Relaxed structures: Nb2O3

Films of Nb2O3 were cut with (0001) or (10-11) faces. Each has the bulk's composition, and bare surfaces. The in-plane lattice was held at the bulk's, and all atoms relaxed.

Nb2O3 (R-3), relaxed in r2SCAN+D3(BJ)-ATM:
{"group": "R-3", "cell": {"a": 8.053, "c": 14.482}, "sites": [["Nb", "6c", 0, 0, 0.2216], ["Nb", "18f", 0.021, 0.2092, 0.4224], ["O", "18f", 0.0236, 0.2029, 0.676], ["O", "18f", 0.0802, 0.2401, 0.1633]]}

The (0001) surface of Nb2O3 (R-3), 9.6 Å film, relaxed in HSE06:
40
Lattice="8.0386 0 0 -4.0193 6.9617 0 0 0 22.393" pbc="T T F"
O 0.777 3.167 6.562
O -1.666 4.705 6.562
O 0.888 6.051 6.562
Nb 0 4.641 7.385
Nb 4.71 0.702 7.754
Nb 2.273 2.532 7.754
Nb 5.076 3.728 7.754
O 6.453 0.606 8.721
O 1.318 1.071 8.721
O -1.274 3.451 8.731
O 1.668 4.133 8.731
O 4.288 5.285 8.721
O -0.394 6.34 8.731
Nb 0 0 9.612
Nb 3.131 0.968 9.908
Nb 5.635 2.227 9.908
Nb 3.292 3.766 9.908
O -0.624 1.397 11.048
O 3.122 5.723 11.048
O -2.498 6.804 11.048
O 4.643 0.924 11.345
O 2.498 2.479 11.345
O 4.917 3.559 11.345
Nb 6.423 0.093 12.485
Nb 0.889 1.353 12.485
Nb 4.746 5.516 12.485
Nb 4.019 2.321 12.781
O 2.701 1.25 13.672
O 5.605 1.714 13.672
O 0.394 2.943 13.662
O 3.751 3.997 13.672
O -1.668 5.149 13.662
O 1.274 5.832 13.662
Nb -0.69 1.618 14.639
Nb 2.963 5.555 14.639
Nb -2.273 6.75 14.639
Nb 0 4.641 15.008
O -0.888 3.231 15.831
O 1.666 4.577 15.831
O -0.777 6.116 15.831

The (0001) surface of Nb2O3 (R-3), 9.6 Å film, relaxed in PBEsol:
40
Lattice="8.0155 0 0 -4.0077 6.9416 0 0 0 22.393" pbc="T T F"
O 0.802 3.162 6.523
O -1.671 4.666 6.523
O 0.869 6.055 6.523
Nb 0 4.628 7.386
Nb 4.693 0.683 7.746
Nb 2.252 2.536 7.746
Nb 5.078 3.723 7.746
O 6.406 0.577 8.71
O 1.304 1.106 8.71
O -1.246 3.421 8.717
O 1.668 4.152 8.717
O 4.313 5.259 8.71
O -0.422 6.31 8.717
Nb 0 0 9.636
Nb 3.101 0.966 9.914
Nb 5.628 2.202 9.914
Nb 3.294 3.773 9.914
O -0.617 1.425 11.063
O 3.082 5.695 11.063
O -2.465 6.763 11.063
O 4.624 0.889 11.33
O 2.465 2.493 11.33
O 4.934 3.56 11.33
Nb 6.395 0.111 12.479
Nb 0.907 1.348 12.479
Nb 4.721 5.483 12.479
Nb 4.008 2.314 12.757
O 2.703 1.208 13.683
O 5.618 1.737 13.683
O 0.422 2.945 13.676
O 3.702 3.996 13.683
O -1.668 5.103 13.676
O 1.246 5.835 13.676
Nb -0.686 1.631 14.647
Nb 2.938 5.532 14.647
Nb -2.252 6.72 14.647
Nb 0 4.628 15.007
O -0.869 3.2 15.87
O 1.671 4.589 15.87
O -0.802 6.094 15.87

The (0001) surface of Nb2O3 (R-3), 9.6 Å film, relaxed in r2SCAN:
40
Lattice="8.0688 0 0 -4.0344 6.9878 0 0 0 22.393" pbc="T T F"
O 0.787 3.18 6.528
O -1.674 4.716 6.528
O 0.887 6.08 6.528
Nb 0 4.659 7.371
Nb 4.732 0.697 7.734
Nb 2.272 2.542 7.734
Nb 5.1 3.749 7.734
O 6.465 0.6 8.706
O 1.322 1.089 8.706
O -1.27 3.467 8.72
O 1.667 4.155 8.72
O 4.316 5.299 8.706
O -0.397 6.354 8.72
Nb 0 0 9.612
Nb 3.14 0.969 9.904
Nb 5.66 2.235 9.904
Nb 3.303 3.784 9.904
O -0.626 1.415 11.052
O 3.122 5.739 11.052
O -2.497 6.822 11.052
O 4.66 0.915 11.34
O 2.497 2.495 11.34
O 4.947 3.578 11.34
Nb 6.443 0.094 12.489
Nb 0.894 1.361 12.489
Nb 4.765 5.533 12.489
Nb 4.034 2.329 12.781
O 2.713 1.24 13.687
O 5.638 1.729 13.687
O 0.397 2.963 13.673
O 3.752 4.018 13.687
O -1.667 5.162 13.673
O 1.27 5.85 13.673
Nb -0.697 1.633 14.659
Nb 2.969 5.568 14.659
Nb -2.272 6.775 14.659
Nb 0 4.659 15.022
O -0.887 3.238 15.865
O 1.674 4.601 15.865
O -0.787 6.137 15.865

The (10-11) surface of Nb2O3 (R-3), 12.5 Å film, relaxed in HSE06:
40
Lattice="6.6937 0.0058 0 -1.8723 6.4265 0 0 0 24.5495" pbc="T T F"
O 4.235 1.649 6.583
O 1.468 2.992 6.947
Nb 3.554 3.309 7.339
O 5.448 4 7.71
O 2.746 5.213 7.805
Nb 0.772 4.545 7.871
O 2.208 0.03 8.068
Nb 4.11 0.857 8.307
Nb 1.579 1.842 8.783
O 6.044 1.275 9.007
Nb 5.158 3.144 9.516
O 0.566 3.605 9.604
Nb 2.586 4.265 9.809
O 4.618 4.993 10.313
O 2.334 6.38 10.422
O 1.323 1.004 10.72
Nb 6.213 0.324 10.865
Nb 3.241 1.719 10.94
O 5.249 2.198 11.378
O 2.495 3.509 11.812
O 6.079 0.109 12.737
O 3.325 1.421 13.171
Nb 5.334 1.9 13.609
Nb 2.362 3.295 13.684
O 0.558 2.609 13.829
O 4.369 3.665 14.127
O 2.085 5.052 14.237
Nb 4.117 5.781 14.741
O 1.315 0.008 14.946
Nb 3.416 0.475 15.034
O 2.531 2.343 15.543
Nb 0.302 1.771 15.766
Nb 4.465 2.761 16.243
O -0.327 3.583 16.482
O 3.957 4.833 16.745
Nb -0.764 5.495 16.678
O 1.254 6.045 16.839
Nb 5.021 0.31 17.211
O 0.413 0.621 17.603
O 4.34 1.97 17.967

The (10-11) surface of Nb2O3 (R-3), 12.5 Å film, relaxed in PBEsol:
40
Lattice="6.6821 0 0 -1.8747 6.4138 0 0 0 24.5495" pbc="T T F"
O 4.169 1.616 6.569
O 1.455 2.974 6.94
Nb 3.515 3.284 7.314
O 5.422 3.988 7.644
O 2.693 5.184 7.818
Nb 0.711 4.528 7.881
O 2.16 0.025 8.121
Nb 4.079 0.842 8.326
Nb 1.545 1.872 8.803
O 6.032 1.281 8.972
Nb 5.149 3.144 9.506
O 0.542 3.669 9.655
Nb 2.6 4.253 9.839
O 4.613 4.984 10.268
O 2.296 6.364 10.414
O 1.323 1.033 10.759
Nb 6.2 0.339 10.864
Nb 3.234 1.72 10.955
O 5.247 2.206 11.373
O 2.506 3.538 11.808
O 6.051 0.066 12.742
O 3.31 1.398 13.176
Nb 5.323 1.884 13.594
Nb 2.357 3.264 13.686
O 0.551 2.571 13.791
O 4.386 3.654 14.135
O 2.07 5.033 14.282
Nb 4.082 5.764 14.71
O -0.542 6.348 14.895
Nb 3.408 0.46 15.044
O 2.525 2.323 15.577
Nb 0.33 1.731 15.747
Nb 4.477 2.761 16.224
O -0.285 3.578 16.428
O 3.989 4.833 16.732
Nb -0.711 5.489 16.668
O 1.261 6.029 16.905
Nb 5.042 0.319 17.235
O 0.42 0.63 17.61
O 4.388 1.987 17.981

The (10-11) surface of Nb2O3 (R-3), 12.5 Å film, relaxed in r2SCAN:
40
Lattice="6.7184 0.0061 0 -1.879 6.4503 0 0 0 24.5495" pbc="T T F"
O 4.234 1.652 6.547
O 1.467 3.004 6.917
Nb 3.56 3.32 7.304
O 5.466 4.022 7.666
O 2.739 5.23 7.784
Nb 0.756 4.559 7.857
O 2.205 0.028 8.063
Nb 4.123 0.861 8.289
Nb 1.58 1.86 8.773
O 6.071 1.285 8.978
Nb 5.176 3.159 9.5
O 0.554 3.647 9.609
Nb 2.606 4.277 9.814
O 4.641 5.013 10.286
O 2.336 6.401 10.41
O 1.333 1.019 10.727
Nb 6.243 0.33 10.862
Nb 3.255 1.723 10.936
O 5.275 2.211 11.372
O 2.507 3.534 11.807
O 6.099 0.098 12.743
O 3.332 1.422 13.177
Nb 5.351 1.909 13.613
Nb 2.364 3.303 13.688
O 0.555 2.608 13.823
O 4.392 3.682 14.139
O 2.086 5.07 14.263
Nb 4.121 5.806 14.736
O -0.545 6.43 14.941
Nb 3.43 0.474 15.05
O 2.536 2.348 15.571
Nb 0.308 1.766 15.776
Nb 4.484 2.772 16.26
O -0.317 3.599 16.486
Nb -0.747 5.518 16.693
O 3.989 4.853 16.765
O 1.261 6.061 16.883
Nb 5.046 0.312 17.245
O 0.421 0.623 17.632
O 4.372 1.981 18.003

The (10-11) surface of Nb2O3 (R-3), 12.5 Å film, relaxed in r2SCAN+D3(BJ)-ATM:
40
Lattice="6.7026 0.0067 0 -1.874 6.4353 0 0 0 24.5495" pbc="T T F"
O 4.224 1.64 6.552
O 1.461 2.991 6.922
Nb 3.55 3.308 7.308
O 5.453 4.012 7.668
O 2.735 5.217 7.788
Nb 0.751 4.547 7.863
O 2.193 0.026 8.072
Nb 4.113 0.855 8.297
Nb 1.573 1.856 8.782
O 6.06 1.277 8.981
Nb 5.166 3.15 9.504
O 0.552 3.644 9.619
Nb 2.602 4.269 9.818
O 4.637 4.999 10.289
O 2.328 6.383 10.417
O 1.332 1.016 10.738
Nb 6.23 0.328 10.866
Nb 3.248 1.72 10.942
O 5.268 2.209 11.376
O 2.502 3.534 11.806
O 6.085 0.091 12.744
O 3.319 1.417 13.174
Nb 5.338 1.905 13.608
Nb 2.356 3.297 13.683
O 0.552 2.602 13.812
O 4.384 3.677 14.132
O 2.075 5.062 14.261
Nb 4.111 5.791 14.732
O -0.542 6.41 14.931
Nb 3.421 0.475 15.046
O 2.527 2.349 15.568
Nb 0.311 1.762 15.768
Nb 4.473 2.77 16.253
O -0.309 3.592 16.477
Nb -0.741 5.507 16.687
O 3.978 4.843 16.762
O 1.259 6.048 16.881
Nb 5.036 0.317 17.242
O 0.423 0.627 17.627
O 4.363 1.985 17.998
